Relaxed structures: amorphous Hf79Sr12Al9 oxide

A learned potential made each cell by melting and quenching, and DFT then relaxed it at 0 K.

A cell of the glass, with its volume free (Al4Hf28O66Sr4), relaxed in r2SCAN+rVV10:
102
Lattice="10.9764 0 0 0 10.9764 0 0 0 10.9764" pbc="T T T"
Al 4.25 1.399 0.164
O 4.294 5.465 0.196
Hf 6.965 9.832 0.214
Hf 6.081 4.333 0.431
Hf 9.742 8.14 0.408
O 8.976 9.906 0.663
O 7.337 0.906 0.794
O 2.926 7.869 0.843
O 1.228 5.432 0.927
O 0.059 1.099 1.099
Hf 9.164 1.876 1.071
O 7.826 3.543 1.076
Al 1.986 9.355 1.059
O 10.288 3.825 1.379
O 0.537 8.382 1.461
O 6.787 5.904 1.57
O 4.772 0.774 1.71
O 5.92 8.823 1.776
O 2.504 3.526 1.902
Hf 8.732 5.204 1.959
O 5.263 3.422 2.087
O 8.995 7.312 2.056
O 2.794 10.084 2.382
Al 0.852 4.286 2.452
Hf 1.899 6.951 2.509
Hf 6.502 1.72 2.58
O 3.892 6.526 2.784
O 8.569 1.836 2.92
O 10.569 5.676 3.113
Hf 5.88 7.135 3.058
Sr 2.044 1.319 3.167
Hf 4.716 10.097 3.189
Hf 3.911 4.432 3.299
O 6.535 0.005 3.54
O 1.966 5.24 3.636
O 0.299 3.076 3.68
O 8.407 4.67 3.893
Hf 9.473 7.344 4.015
O 5.628 5.275 4.198
O 1.493 8.013 4.2
O 7.543 7.358 4.25
O 4.967 8.437 4.294
O 3.567 2.943 4.455
O 9.99 9.15 4.476
O 6.288 2.468 4.624
O 3.992 0.287 4.66
Sr 8.858 0.325 4.735
Hf 10.322 4.275 4.898
Al 0.63 9.237 5.144
O 1.028 10.944 5.135
Hf 7.015 4.232 5.326
O 10.086 6.23 5.635
Hf 4.636 1.795 5.738
Sr 3.179 7.214 5.855
O 8.845 3.497 6.111
Sr 6.761 8.202 6.355
O 0.448 3.49 6.474
O 8.156 10.093 6.644
O 3.814 5.044 6.687
Hf 1.284 1.091 6.786
O 2.896 2.259 6.791
O 6.759 5.568 6.795
O 10.141 1.067 6.91
O 0.519 8.606 6.892
O 4.623 8.672 7.07
O 5.826 3.019 7.23
O 5.225 0.493 7.305
O 1.389 5.955 7.286
Hf 10.552 6.735 7.53
Hf 2.213 4.142 7.59
O 8.627 7.373 7.825
O 2.247 10.628 7.842
Hf 9.844 2.917 7.854
Hf 5.308 4.856 8.015
Hf 8.84 10.909 8.182
O 8.132 1.862 8.313
Hf 4.186 9.98 8.367
O 0.871 2.148 8.518
O 9.815 4.971 8.532
Hf 6.119 1.586 8.789
Hf 1.099 9.153 8.828
O 3.701 4.03 9.036
O 5.671 6.668 9.041
O 2.883 8.202 9.029
O 10.638 10.614 9.184
Hf 7.751 6.423 9.281
O 7.159 10.755 9.322
O 1.36 4.508 9.532
O 6.898 4.534 9.529
O 10.844 7.702 9.512
O 4.585 0.505 9.718
O 10.022 2.672 10.085
O 5.185 9.112 10.117
Hf 0.849 1.089 10.278
Hf 4.206 7.46 10.325
O 7.782 8.072 10.424
O 5.39 2.626 10.515
Hf 10.611 4.625 10.474
O 1.79 10.244 10.548
O 2.601 2.028 10.831
Hf 2.769 4.162 10.925
O 9.171 5.966 10.906

A cell of the glass, with its volume free (Al2Hf28O64Sr5), relaxed in r2SCAN+rVV10:
99
Lattice="10.8602 0 0 0 10.8602 0 0 0 10.8602" pbc="T T T"
Hf 4.882 0.762 0.007
Hf 8.072 1.173 0.119
O 8.358 8.42 0.089
O 8.864 2.967 0.396
O 0.017 5.135 0.351
Hf 10.066 9.663 0.437
O 3.665 2.323 0.735
O 8.047 6.003 0.715
O 0.22 7.693 0.818
Hf 2.011 0.94 0.908
Hf 10.591 3.341 1.307
Hf 4.095 7.806 1.313
O 3.767 10.454 1.26
O 6.338 1.762 1.361
O 5.278 6.204 1.573
Hf 7.026 7.589 1.568
O 8.824 10.826 1.55
Sr 7.177 4.187 1.706
O 2.381 6.394 1.833
O 0.314 1.481 2.026
Sr 3.675 4.35 2.162
O 0.189 9.749 2.289
O 5.516 8.721 2.436
O 8.796 8.261 2.55
O 1.236 3.762 2.816
Hf 0.844 7.898 2.782
O 2.723 1.209 2.905
O 2.747 8.54 2.888
O 9.305 3.541 2.955
Al 6.412 1.444 3.097
O 10.527 6.273 3.513
Hf 9.274 10.137 3.462
Hf 3.643 10.251 3.516
O 7.305 6.228 3.552
O 7.924 0.879 3.768
O 5.232 0.514 3.934
O 6.454 3.097 3.859
Hf 1.05 1.672 3.955
O 4.429 5.353 4.266
Hf 8.86 7.229 4.346
Hf 0.638 4.774 4.431
O 10.786 8.69 4.539
O 10.416 0.458 4.65
Hf 8.617 2.607 4.65
O 8.198 9.065 4.851
O 2.132 0.077 4.994
Hf 6.253 5.087 5.042
O 10.548 2.947 5.136
O 1.945 6.243 5.129
O 4.161 9.001 5.126
Sr 4.169 2.415 5.199
O 1.993 3.212 5.234
Hf 3.905 7.043 5.372
O 8.17 4.377 5.57
Sr 6.333 9.915 5.922
O 5.777 6.709 6.106
Hf 0.579 10.022 6.104
O 8.818 6.785 6.336
O 7.981 1.771 6.517
O 5.47 3.864 6.488
O 0.062 5 6.468
O 5.171 1.006 6.866
Hf 0.951 3.005 7.036
O 0.474 8.115 7.119
O 9.53 10.11 7.085
O 0.407 1.048 7.15
Hf 1.452 6.257 7.272
O 3.361 6.851 7.304
Hf 8.924 4.827 7.421
O 2.768 2.196 7.676
Hf 9.118 8.23 7.734
O 2.16 9.875 7.668
Hf 6.348 2.539 7.769
Hf 3.606 0.362 7.986
Hf 9.346 1.109 7.983
O 9.94 3.127 8.011
O 7.219 8.725 8.228
O 1.833 4.416 8.301
O 7.23 4.351 8.315
Sr 5.433 6.178 8.62
O 9.14 6.337 8.747
O 7.591 1.539 9.03
O 4.887 10.169 9.12
O 0.983 6.776 9.172
O 4.984 2.365 9.307
Hf 1.457 8.809 9.264
O 10.26 8.658 9.425
Hf 2.957 3.041 9.634
Al 6.352 9.249 9.682
O 2.976 0.842 9.838
O 9.627 0.355 9.914
O 3.409 4.859 10.447
O 2.858 7.856 10.456
Hf 9.581 6.718 10.635
O 5.715 7.926 10.657
O 1.144 10.189 10.702
O 1.248 2.653 10.758
Hf 1.835 6.015 10.812
O 6.645 10.569 10.792

A cell of the glass, with its volume free (Al4Hf28O66Sr4), relaxed in r2SCAN+rVV10:
102
Lattice="10.8501 0 0 0 10.8501 0 0 0 10.8501" pbc="T T T"
O 0.652 6.67 0.109
Hf 3.201 10.688 0.052
Hf 0.093 8.771 0.286
Hf 10.692 4.86 0.385
Al 4.418 2.676 0.521
Hf 7.424 4.061 0.569
O 9.576 10.359 0.581
Al 3.281 7.328 0.749
O 2.371 8.856 0.716
O 5.004 1.027 0.934
O 8.031 1.963 0.975
O 9.174 7.65 1.126
Hf 1.434 2.168 1.291
O 4.976 7.294 1.327
Hf 5.919 9.101 1.416
O 9.004 4.685 1.582
O 3.254 3.292 1.718
O 2.393 0.422 1.904
O 5.965 3.461 1.893
O 0.987 4.224 1.887
Hf 6.512 1.4 2.207
O 2.662 6.816 2.345
O 0.343 8.899 2.278
O 7.136 10.418 2.348
O 0.195 1.707 2.645
O 4.249 9.375 2.565
Hf 2.165 9.452 2.876
Hf 2.539 4.872 2.997
Sr 9.593 10.687 3.126
Sr 8.724 6.547 3.219
O 4.538 5.363 3.25
Hf 4.513 7.394 3.449
O 6.503 8.08 3.351
O 5.041 1.571 3.731
Hf 5.345 3.672 3.951
O 7.328 2.198 4.069
O 7.151 4.768 4.355
O 1.026 10.244 4.411
O 3.192 3.508 4.484
O 10.292 4.059 4.482
O 2.979 8.304 4.534
O 1.86 5.638 4.795
Sr 1.247 1.83 4.87
Al 6.817 8.867 4.977
O 7.765 10.381 5.156
Hf 5.971 0.788 5.324
Hf 8.722 3.146 5.266
O 10.628 7.529 5.44
O 9.715 1.409 5.512
O 5.167 7.042 5.463
O 7.829 7.571 5.605
Al 0.768 9.016 5.622
O 5.308 9.69 5.565
Hf 0.106 5.458 5.78
O 5.139 4.482 5.857
O 8.805 5.21 6.14
Hf 6.763 5.773 6.059
Hf 3.158 4.637 6.275
O 4.486 1.491 6.404
Hf 3.86 8.321 6.49
O 7.301 1.769 6.69
O 1.234 3.994 6.742
O 2.07 9.24 6.792
O 10.374 9.7 6.838
Hf 8.822 0.317 7.038
O 2.943 6.474 7.308
Hf 9.185 7.941 7.262
O 9.688 3.249 7.391
O 1.68 1.43 7.479
O 7.75 9.477 7.608
O 6.863 4.304 7.678
O 10.534 6.24 7.708
O 3.585 3.664 8.005
O 7.706 6.682 8.088
O 5.096 8.386 8.067
Hf 3.604 1.649 8.164
Hf 8.776 4.866 8.248
Hf 0.506 2.829 8.374
Hf 1.125 10.313 8.397
O 10.299 0.902 8.525
Hf 6.72 2.422 8.624
O 5.4 0.872 8.802
O 3.087 10.585 8.817
Hf 1.527 6.505 9.012
Hf 6.145 9.806 8.973
O 7.849 0.715 9.063
Sr 5.095 5.683 9.09
O 1.184 8.443 9.165
O 9.558 8.336 9.27
O 0.893 4.547 9.408
O 8.267 3.27 9.639
O 9.272 5.565 10.002
O 5.592 3.315 10.145
O 3.164 6.386 10.157
O 3.034 1.945 10.341
Hf 8.209 7.294 10.348
O 1.05 10.738 10.409
Hf 9.315 1.124 10.463
O 7.098 8.956 10.52
O 10.844 2.595 10.629
O 4.804 9.56 10.583
O 6.803 5.827 10.766

A cell of the glass, with its volume free (Al2Hf28O63Sr4), relaxed in r2SCAN+rVV10:
97
Lattice="10.7633 0 0 0 10.7633 0 0 0 10.7633" pbc="T T T"
Al 6.773 2.287 0.306
O 4.007 9.808 0.3
O 0.101 4.232 0.738
O 8.073 1.194 0.842
Hf 8.967 5.112 0.788
O 4.854 6.521 0.845
Hf 3.223 7.95 0.843
Hf 4.018 0.888 0.972
Hf 0.757 10.504 1.249
O 5.649 3.178 1.404
Hf 3.938 4.609 1.403
O 9.865 6.842 1.424
O 9.493 9.783 1.387
O 10.727 1.638 1.525
O 6.915 8.069 1.635
O 1.452 8.581 1.612
O 2.377 3.319 1.722
O 2.509 6.095 1.734
O 7.257 5.558 1.991
O 2.449 0.388 2.151
O 5.138 0.558 2.491
O 8.984 3.892 2.451
Hf 9.1 0.992 2.721
Hf 0.372 3.336 2.731
O 4.267 8.228 2.665
Hf 8.619 8.391 2.713
Hf 0.834 6.853 2.755
Hf 5.792 6.863 2.945
Hf 6.858 3.832 3.017
O 7.387 1.938 3.228
O 4.933 4.952 3.158
O 0.2 10.596 3.39
O 8.018 10.197 3.459
O 0.55 5.08 3.647
Al 1.787 0.589 3.719
O 10.074 7.637 3.862
Hf 6.26 0.478 4.086
O 7.41 7.358 4.103
O 1.637 2.26 4.162
O 9.946 2.275 4.179
O 2.023 7.434 4.366
Hf 3.669 8.548 4.547
O 5.596 9.525 4.78
O 2.659 10.358 4.825
O 4.998 7.022 4.95
O 6.818 3.997 4.992
O 4.818 1.603 5.141
Sr 3.247 5.083 5.123
Sr 9.043 5.619 5.068
Sr 0.225 8.856 5.704
O 7.371 1.127 5.911
Hf 0.368 2.249 5.872
O 8.48 9.015 5.87
Hf 6.645 8.167 5.966
O 1.403 3.967 6.219
Hf 6.103 2.685 6.432
Hf 3.747 0.399 6.478
O 3.9 9.038 6.545
O 10.322 0.597 6.925
O 2.032 1.344 6.911
O 9.789 3.474 6.907
O 7.404 6.507 6.905
O 10.626 6.621 6.953
O 4.5 3.892 7.052
Hf 8.374 10.531 7.126
O 3.105 6.399 7.404
O 6.507 9.573 7.501
Hf 0.397 4.906 7.615
O 5.243 1.153 7.654
O 7.332 3.543 7.826
O 1.228 9.192 7.937
Hf 3.027 8.251 8.217
Hf 3.861 4.935 8.545
Hf 7.462 5.428 8.5
O 3.328 10.469 8.522
Hf 1.298 0.384 8.624
O 8.996 9.322 8.659
Hf 9.068 2.846 8.776
O 8.166 1.053 8.892
O 1.774 4.66 9.045
O 0.25 2.32 9.114
O 9.546 4.912 9.067
Hf 5.375 10.38 9.07
O 5.625 5.752 9.174
O 4.824 8.287 9.234
Sr 10.542 7.69 9.427
O 2.259 7.48 9.925
O 7.985 6.602 10.124
O 0.068 10.376 10.108
O 5.539 1.247 10.339
O 3.664 3.844 10.31
O 6.861 9.523 10.274
Hf 8.667 10.407 10.32
O 2.198 1.23 10.421
O 7.854 3.586 10.404
Hf 1.573 3.217 10.502
Hf 6.278 7.562 10.515

A cell of the glass, with its volume free (Al4Hf27O64Sr4), relaxed in r2SCAN+rVV10:
99
Lattice="10.8421 0 0 0 10.8421 0 0 0 10.8421" pbc="T T T"
O 8.536 3.363 0.034
Hf 6.208 10.323 0.191
O 5.556 8.45 0.471
Hf 9.42 8.9 0.578
Sr 3.534 1.898 0.714
Hf 6.686 3.735 0.723
Al 6.489 6.966 0.683
O 0.245 5.192 0.905
O 0.797 8.891 0.907
Hf 8.973 1.48 0.974
O 6.899 1.672 0.991
O 5.534 5.403 0.97
O 8.247 7.197 1.015
O 7.927 10.134 1.5
Hf 2.037 5.692 1.699
O 5.073 0.191 1.833
O 10.272 2.599 2.148
O 2.973 3.946 2.195
O 8.053 4.695 2.412
O 5.634 3.275 2.533
O 6.273 7.012 2.633
O 9.594 8.443 2.675
Sr 4.493 8.753 2.693
O 3.636 6.449 2.844
O 10.558 10.752 2.84
O 1.127 6.994 2.945
Hf 0.791 8.956 2.914
O 8.274 1.312 3.015
Hf 6.189 1.352 3.006
Hf 5.199 5.274 3.106
Hf 8.231 6.794 3.054
Al 0.265 1.502 3.232
O 2.021 1.654 3.359
O 0.728 4.587 3.538
Hf 9.482 3.852 3.611
Hf 8.558 10.091 3.579
O 2.42 9.742 3.785
Hf 2.324 3.599 4.147
O 6.669 10.494 4.075
O 9.551 5.835 4.281
Al 0.432 6.276 4.422
O 7.893 8.229 4.525
O 4.617 0.995 4.565
O 10.645 2.292 4.71
O 4.074 4.46 4.747
O 6.651 5.598 4.773
O 8.182 3.109 4.989
O 0.281 8.127 5.011
O 5.023 8.574 5.022
Hf 2.682 0.486 5.068
O 9.355 10.7 5.357
O 1.462 5.653 5.727
O 2.439 2.411 5.849
Hf 6.457 7.405 5.834
Hf 5.597 10.419 5.781
Sr 2.857 7.867 6.23
O 1.267 10.544 6.33
Hf 9.582 2.033 6.442
Hf 7.787 4.483 6.413
Al 4.518 4.803 6.421
Hf 10.481 9.429 6.389
O 9.906 4.259 6.47
O 3.747 10.311 6.622
O 4.839 6.49 6.751
O 6.817 0.742 6.89
O 5.899 3.873 6.992
O 7.771 6.389 7.119
O 6.494 9.034 7.139
Hf 0.477 5.317 7.506
O 0.413 2.15 7.603
O 3.267 4.534 7.631
O 9.128 8.615 7.604
O 8.121 2.885 7.716
O 9.579 0.346 7.8
O 4.221 1.684 7.933
Hf 2.436 2.752 7.86
O 0.944 7.211 7.939
Hf 7.824 10.187 8.148
Hf 6.151 2.239 8.292
Hf 3.243 10.498 8.642
O 3.227 8.463 8.786
O 9.678 5.437 8.882
Hf 8.467 7.095 8.932
O 1.154 4.167 8.998
O 1.236 9.946 9.123
Hf 0.186 0.817 9.219
Sr 4.446 6.272 9.302
O 2.201 1.394 9.418
O 6.949 0.644 9.454
O 6.833 6.388 9.816
Hf 1.387 8.006 9.789
O 7.793 9.023 9.853
O 5.568 3.216 9.99
O 10.172 7.766 9.957
O 4.424 10.759 10.149
Hf 10.361 4.166 10.331
O 10.735 2.207 10.582
O 9.734 10.801 10.629
O 2.483 6.623 10.823

A cell of the glass, with its volume free (Al4Hf28O66Sr4), relaxed in r2SCAN+rVV10:
102
Lattice="10.9841 0 0 0 10.9841 0 0 0 10.9841" pbc="T T T"
O 8.311 1.636 0.141
O 5.416 9.726 0.066
Al 9.247 8.04 0.539
Hf 4.81 4.777 0.802
O 2.966 5.656 0.81
Hf 6.001 8 0.889
Hf 3.661 10.254 0.922
O 8.892 6.374 1.057
Al 10.504 3.603 1.187
O 7.895 8.927 1.198
O 1.523 10.423 1.24
O 3.655 8.211 1.303
O 10.805 8.48 1.318
Sr 2.114 1.978 1.701
O 8.827 3.793 1.81
O 0.283 4.979 1.905
O 5.703 6.202 2.031
Hf 8.453 1.709 2.176
O 10.694 2.184 2.22
O 4.638 3.18 2.151
O 9.31 10.938 2.414
O 6.698 0.738 2.623
Sr 1.852 6.777 2.749
O 3.775 0.217 2.757
O 5.96 8.689 2.795
Hf 0.149 9.957 2.772
Hf 9.51 5.438 2.934
Hf 7.71 9.752 3.179
Hf 5.051 1.701 3.418
O 1.681 9.056 3.72
O 1.031 0.595 3.779
O 9.607 8.953 3.848
Hf 6.09 6.757 3.975
O 8.056 6.127 4.12
O 8.686 1.999 4.168
Hf 10.72 2.216 4.27
O 10.703 6.597 4.276
O 10.113 4.165 4.42
O 7.326 8.294 4.723
Hf 2.652 10.487 4.724
O 5.618 5.001 4.782
O 3.551 1.606 4.914
O 2.316 5.851 4.99
O 7.618 10.615 5.046
O 6.139 2.088 5.135
O 1.278 3.207 5.225
Hf 9.157 7.605 5.316
O 4.929 7.637 5.417
O 4.622 10.363 5.419
Hf 0.528 5.172 5.661
O 10.24 1.159 5.963
Hf 8.066 1.312 6.053
Hf 6.234 9.306 6.169
O 2.675 8.8 6.273
O 1.619 0.155 6.398
Hf 3.256 6.855 6.449
Hf 4.832 1.182 6.462
O 7.92 3.32 6.542
Hf 6.031 4.27 6.547
O 9.782 6.123 6.699
O 10.084 8.701 6.799
Hf 1.352 2.206 6.995
O 6.533 0.272 7.14
O 4.765 5.733 7.327
O 7.351 7.96 7.253
Hf 10.733 10.577 7.268
O 10.946 3.756 7.391
O 1.269 6.263 7.366
O 5.071 2.862 7.546
Hf 9.031 4.502 7.745
O 7.144 5.353 7.957
O 5.21 9.028 8.023
O 3.783 0.455 8.097
O 9.033 0.455 8.062
Hf 3.1 9.524 8.101
O 2.603 2.979 8.182
Hf 10.718 7.345 8.373
O 0.536 1.107 8.497
Hf 5.947 7.042 8.459
O 3.376 7.471 8.504
O 0.903 9.313 8.463
O 8.651 3.123 9.174
Hf 4.12 2.106 9.396
O 9.537 5.745 9.359
Sr 1.559 4.649 9.544
Sr 7.112 10.481 9.476
Hf 9.985 1.586 9.697
O 6.035 1.786 9.817
O 9.806 8.443 9.882
O 1.1 7.164 10.043
O 7.264 7.303 10.16
O 2.733 9.397 10.175
Al 7.301 2.848 10.266
O 3.912 3.826 10.309
O 4.991 6.614 10.413
Al 8.118 5.777 10.535
Hf 3.08 7.3 10.556
Hf 0.625 9.429 10.594
O 10.357 10.927 10.65
O 0.146 3.01 10.671
O 6.872 4.473 10.845
O 3.414 1.03 10.934
